Relaxed surfaces of PtS (P42/m)

Miller indices refer to the conventional cell with roughly a = 6.5 Å, c = 6.6 Å. A slab's termination, or an adsorbate's site, needn't be the most stable one. Unless it was free, the lattice is the bulk crystal's, which may come from another functional.

A (111) slab (48 Pt and 48 S atoms), relaxed in r2SCAN:
96
Lattice="9.24 0 0 0.2347 15.8663 0 0 0 25.4854" pbc="T T F"
Pt 8.688 3.524 7.493
S 7.449 1.597 7.639
S 2.807 9.532 7.762
S 2.687 0.942 8.07
S 7.459 8.892 8.112
S 4.824 13.68 8.072
S 0.2 5.657 8.206
Pt 6.063 3.306 8.323
Pt 1.523 11.253 8.391
Pt 7.099 13.318 8.376
Pt 1.434 15.151 8.435
Pt 2.462 5.334 8.464
Pt 6.014 7.211 8.484
S 9.402 13.182 8.536
S 4.764 5.231 8.595
Pt 0.252 8.009 8.843
Pt 4.711 0.041 8.865
S 5.081 10.744 9.26
S 0.297 2.816 9.513
Pt 8.284 0.858 9.726
Pt 2.587 2.619 9.723
Pt 3.824 8.831 9.721
S 4.861 2.123 9.792
S 2.194 7.145 9.815
S 0.373 10.047 9.844
Pt 7.327 10.535 9.792
S 6.876 15.052 9.779
Pt 3.839 12.612 9.901
Pt 8.375 4.762 10.132
S 2.344 14.353 10.323
S 6.875 6.48 10.419
Pt 4.933 5.377 10.932
Pt 0.384 13.291 10.878
S 2.95 4.284 11.461
S 7.648 12.202 11.453
Pt 2.357 0.23 11.817
Pt 1.435 6.069 11.79
Pt 6.142 13.982 11.764
S 9.245 0.597 11.875
Pt 5.911 1.93 11.918
Pt 7.105 8.198 11.918
S 4.777 8.552 11.889
Pt 1.451 9.843 11.915
S 3.03 11.559 11.86
S 7.488 3.655 11.988
S 4.632 0.007 12.259
S 0.148 7.957 12.32
Pt 0.235 2.755 12.743
Pt 4.972 10.689 12.743
S 5.077 5.504 13.227
S 0.556 13.42 13.166
S 2.221 1.856 13.498
Pt 3.798 3.581 13.568
S 0.465 4.913 13.611
S 6.914 9.818 13.625
Pt 8.493 11.534 13.57
S 5.167 12.825 13.597
Pt 2.839 13.179 13.567
Pt 7.353 5.281 13.669
Pt 3.802 7.395 13.722
Pt 8.509 15.308 13.695
S 6.759 1.227 14.024
S 2.296 9.175 14.033
Pt 4.776 0.134 14.553
Pt 0.32 8.086 14.607
S 3.069 14.897 15.066
S 7.6 7.025 15.162
Pt 1.334 0.749 15.353
Pt 6.105 8.765 15.584
S 0.331 11.331 15.641
S 4.848 3.387 15.694
S 3.068 6.325 15.706
Pt 2.617 10.842 15.693
S 7.75 14.232 15.67
Pt 7.122 2.892 15.763
Pt 1.425 4.652 15.76
Pt 6.12 12.546 15.765
S 0.172 2.695 15.973
S 4.863 10.633 16.226
Pt 4.998 5.47 16.62
Pt 0.452 13.368 16.643
S 4.946 0.28 16.89
S 0.542 8.195 16.95
Pt 7.247 0.177 17.021
Pt 8.51 6.226 17.05
Pt 3.93 14.166 17.001
Pt 2.845 8.059 17.11
Pt 8.421 10.124 17.095
Pt 3.646 2.205 17.163
S 0.504 15.721 17.28
S 7.022 4.569 17.416
S 5.12 7.698 17.414
S 2.485 12.485 17.374
S 7.137 11.846 17.723
S 2.26 3.914 17.847
Pt 1.022 1.987 17.992
